Relaxed structures from a DFT study of IrF adsorbed on Ir(211)

They can include metastable forms and reference structures, such as a clean host or a free molecule. Learned potentials proposed many of the starting structures, and made any amorphous part.

A slab (FIr73), relaxed in rev-vdW-DF2 with the first 36 atoms held:
74
Lattice="10.5678 0 0 -2.1136 10.3543 0 0 0 25" pbc="T T F"
Ir 9.511 0.863 6
Ir 7.397 2.589 6
Ir 5.284 4.314 6
Ir 3.17 6.04 6
Ir 1.057 7.766 6
Ir -1.057 9.492 6
Ir 3.523 0 6.788
Ir 1.409 1.726 6.788
Ir -0.705 3.451 6.788
Ir 7.75 5.177 6.788
Ir 5.636 6.903 6.788
Ir 3.523 8.629 6.788
Ir 5.988 0.863 7.575
Ir 3.875 2.589 7.575
Ir 1.761 4.314 7.575
Ir -0.352 6.04 7.575
Ir 8.102 7.766 7.575
Ir 5.988 9.492 7.575
Ir 0 0 8.363
Ir 8.454 1.726 8.363
Ir 6.341 3.451 8.363
Ir 4.227 5.177 8.363
Ir 2.114 6.903 8.363
Ir 0 8.629 8.363
Ir 2.466 0.863 9.151
Ir 0.352 2.589 9.151
Ir 8.806 4.314 9.151
Ir 6.693 6.04 9.151
Ir 4.579 7.766 9.151
Ir 2.466 9.492 9.151
Ir 7.045 0 9.938
Ir 4.932 1.726 9.938
Ir 2.818 3.451 9.938
Ir 0.705 5.177 9.938
Ir -1.409 6.903 9.938
Ir 7.045 8.629 9.938
Ir 9.495 0.845 10.719
Ir 7.382 2.569 10.715
Ir 5.269 4.295 10.719
Ir 3.153 6.025 10.716
Ir 1.043 7.749 10.715
Ir -1.068 9.472 10.716
Ir 1.395 1.698 11.459
Ir 9.839 3.421 11.464
Ir 7.725 5.147 11.464
Ir 5.612 6.883 11.459
Ir 3.5 8.604 11.457
Ir 1.389 10.328 11.457
Ir 5.98 0.852 12.228
Ir 3.878 2.59 12.256
Ir 1.765 4.329 12.26
Ir -0.357 6.034 12.261
Ir 8.115 7.772 12.26
Ir 5.989 9.495 12.256
Ir 10.561 0 13.121
Ir 4.228 5.171 13.121
Ir 8.492 1.725 13.158
Ir 6.332 3.488 13.158
Ir 2.121 6.907 13.152
Ir 0.002 8.637 13.152
Ir 2.469 0.849 13.781
Ir 0.377 2.575 13.787
Ir 8.797 4.303 13.835
Ir 6.675 6.062 13.787
Ir 4.565 7.766 13.781
Ir 2.454 9.478 13.78
Ir 4.898 1.69 14.528
Ir 2.765 3.377 14.502
Ir 0.656 5.104 14.505
Ir 9.096 6.841 14.505
Ir 6.983 8.562 14.502
Ir 4.903 10.314 14.528
Ir 7.255 2.414 15.299
F 7.597 2.834 17.106

A slab (FIr73), relaxed in rev-vdW-DF2 with the first 36 atoms held:
74
Lattice="10.5678 0 0 -2.1136 10.3543 0 0 0 25" pbc="T T F"
Ir 9.511 0.863 6
Ir 7.397 2.589 6
Ir 5.284 4.314 6
Ir 3.17 6.04 6
Ir 1.057 7.766 6
Ir -1.057 9.492 6
Ir 3.523 0 6.788
Ir 1.409 1.726 6.788
Ir -0.705 3.451 6.788
Ir 7.75 5.177 6.788
Ir 5.636 6.903 6.788
Ir 3.523 8.629 6.788
Ir 5.988 0.863 7.575
Ir 3.875 2.589 7.575
Ir 1.761 4.314 7.575
Ir -0.352 6.04 7.575
Ir 8.102 7.766 7.575
Ir 5.988 9.492 7.575
Ir 0 0 8.363
Ir 8.454 1.726 8.363
Ir 6.341 3.451 8.363
Ir 4.227 5.177 8.363
Ir 2.114 6.903 8.363
Ir 0 8.629 8.363
Ir 2.466 0.863 9.151
Ir 0.352 2.589 9.151
Ir 8.806 4.314 9.151
Ir 6.693 6.04 9.151
Ir 4.579 7.766 9.151
Ir 2.466 9.492 9.151
Ir 7.045 0 9.938
Ir 4.932 1.726 9.938
Ir 2.818 3.451 9.938
Ir 0.705 5.177 9.938
Ir -1.409 6.903 9.938
Ir 7.045 8.629 9.938
Ir 9.497 0.847 10.715
Ir 7.388 2.577 10.722
Ir 5.271 4.297 10.715
Ir 3.155 6.021 10.716
Ir 1.043 7.749 10.717
Ir -1.073 9.473 10.716
Ir 1.396 1.699 11.449
Ir 5.612 6.885 11.449
Ir 9.845 3.43 11.454
Ir 7.732 5.155 11.454
Ir 3.498 8.614 11.475
Ir 1.399 10.328 11.475
Ir 6 0.877 12.245
Ir 3.895 2.584 12.268
Ir 1.768 4.321 12.255
Ir -0.351 6.042 12.253
Ir 8.107 7.774 12.255
Ir 5.98 9.51 12.268
Ir 0.001 0.006 13.138
Ir 4.232 5.179 13.138
Ir 8.451 1.713 13.155
Ir 6.329 3.445 13.155
Ir 2.117 6.897 13.152
Ir -0.007 8.631 13.152
Ir 2.42 0.864 13.771
Ir 0.336 2.581 13.775
Ir 8.795 4.3 13.778
Ir 6.689 6.022 13.775
Ir 4.59 7.721 13.771
Ir 2.407 9.419 13.819
Ir 2.748 3.393 14.498
Ir 0.65 5.108 14.498
Ir 9.102 6.836 14.498
Ir 7.002 8.548 14.498
Ir 4.851 1.762 14.562
Ir 4.983 10.283 14.562
Ir 3.083 10.248 16.085
F 2.823 9.926 17.915
